Relaxed structures from a DFT study of Al vacancy in Al3Lu (Pm-3m)

They can include metastable forms and reference structures, such as a clean host or a free molecule. Learned potentials proposed many of the starting structures, and made any amorphous part.

A periodic cell (Al80Lu27), relaxed in r2SCAN:
107
Lattice="12.4798 0 0 0 12.4798 0 0 0 12.4798" pbc="T T T"
Lu 0 0.002 0.002
Lu 4.162 0.001 0.001
Lu 8.318 0.001 0.001
Al 2.073 2.08 0.025
Al 6.24 2.08 0.002
Al 10.407 2.08 0.024
Lu 0 4.159 0.002
Lu 4.162 4.16 0.001
Lu 8.318 4.16 0.001
Al 2.077 6.236 0.001
Al 6.24 6.236 0.003
Al 10.403 6.236 0.001
Lu 0 8.32 0.009
Lu 4.162 8.32 0
Lu 8.318 8.32 0
Al 2.077 10.405 0.001
Al 6.24 10.404 0.003
Al 10.403 10.405 0.001
Al 2.073 0.024 2.08
Al 6.24 0.002 2.08
Al 10.407 0.024 2.08
Al 4.191 2.08 2.08
Al 8.29 2.08 2.08
Al 2.073 4.136 2.08
Al 10.407 4.136 2.08
Al 6.24 4.159 2.08
Al 0 6.209 2.08
Al 4.145 6.234 2.08
Al 8.335 6.234 2.08
Al 2.082 8.32 2.08
Al 6.24 8.32 2.08
Al 10.398 8.32 2.08
Al 0 10.431 2.08
Al 4.145 10.406 2.08
Al 8.335 10.406 2.08
Al 2.073 2.08 4.136
Al 10.407 2.08 4.136
Lu 0 0.001 4.159
Lu 4.162 0.001 4.16
Lu 8.318 0.001 4.16
Al 6.24 2.08 4.159
Lu 0 4.159 4.159
Lu 4.162 4.159 4.16
Lu 8.318 4.16 4.16
Al 2.077 6.235 4.159
Al 6.24 6.236 4.158
Al 10.403 6.235 4.159
Lu 0 8.32 4.152
Lu 4.162 8.32 4.16
Lu 8.318 8.32 4.16
Al 2.077 10.404 4.159
Al 6.24 10.404 4.158
Al 10.403 10.404 4.159
Al 2.077 0.001 6.236
Al 6.24 0.002 6.236
Al 10.403 0.001 6.236
Al 0 2.08 6.209
Al 4.145 2.08 6.235
Al 8.335 2.08 6.235
Al 2.077 4.159 6.236
Al 6.24 4.158 6.236
Al 10.403 4.159 6.236
Al 0 6.24 6.24
Al 4.157 6.238 6.238
Al 8.323 6.238 6.238
Al 2.079 8.32 6.239
Al 6.24 8.32 6.24
Al 10.401 8.32 6.239
Al 0 10.4 6.24
Al 4.157 10.402 6.238
Al 8.323 10.402 6.238
Lu 0 0.009 8.32
Lu 4.162 0 8.32
Lu 8.318 0 8.32
Al 2.082 2.08 8.32
Al 6.24 2.08 8.32
Al 10.398 2.08 8.32
Lu 0 4.151 8.32
Lu 4.162 4.16 8.32
Lu 8.318 4.16 8.32
Al 2.079 6.239 8.32
Al 6.24 6.24 8.32
Al 10.401 6.239 8.32
Lu 0 8.32 8.32
Lu 4.159 8.32 8.32
Lu 8.321 8.32 8.32
Al 2.079 10.401 8.32
Al 6.24 10.4 8.32
Al 10.401 10.401 8.32
Al 2.077 0.001 10.405
Al 6.24 0.002 10.405
Al 10.403 0.001 10.405
Al 0 2.08 10.431
Al 4.145 2.08 10.406
Al 8.335 2.08 10.406
Al 2.077 4.159 10.405
Al 6.24 4.158 10.405
Al 10.403 4.159 10.405
Al 0 6.24 10.4
Al 4.157 6.238 10.402
Al 8.323 6.238 10.402
Al 2.079 8.32 10.401
Al 6.24 8.32 10.4
Al 10.401 8.32 10.401
Al 0 10.4 10.401
Al 4.157 10.402 10.402
Al 8.323 10.402 10.402
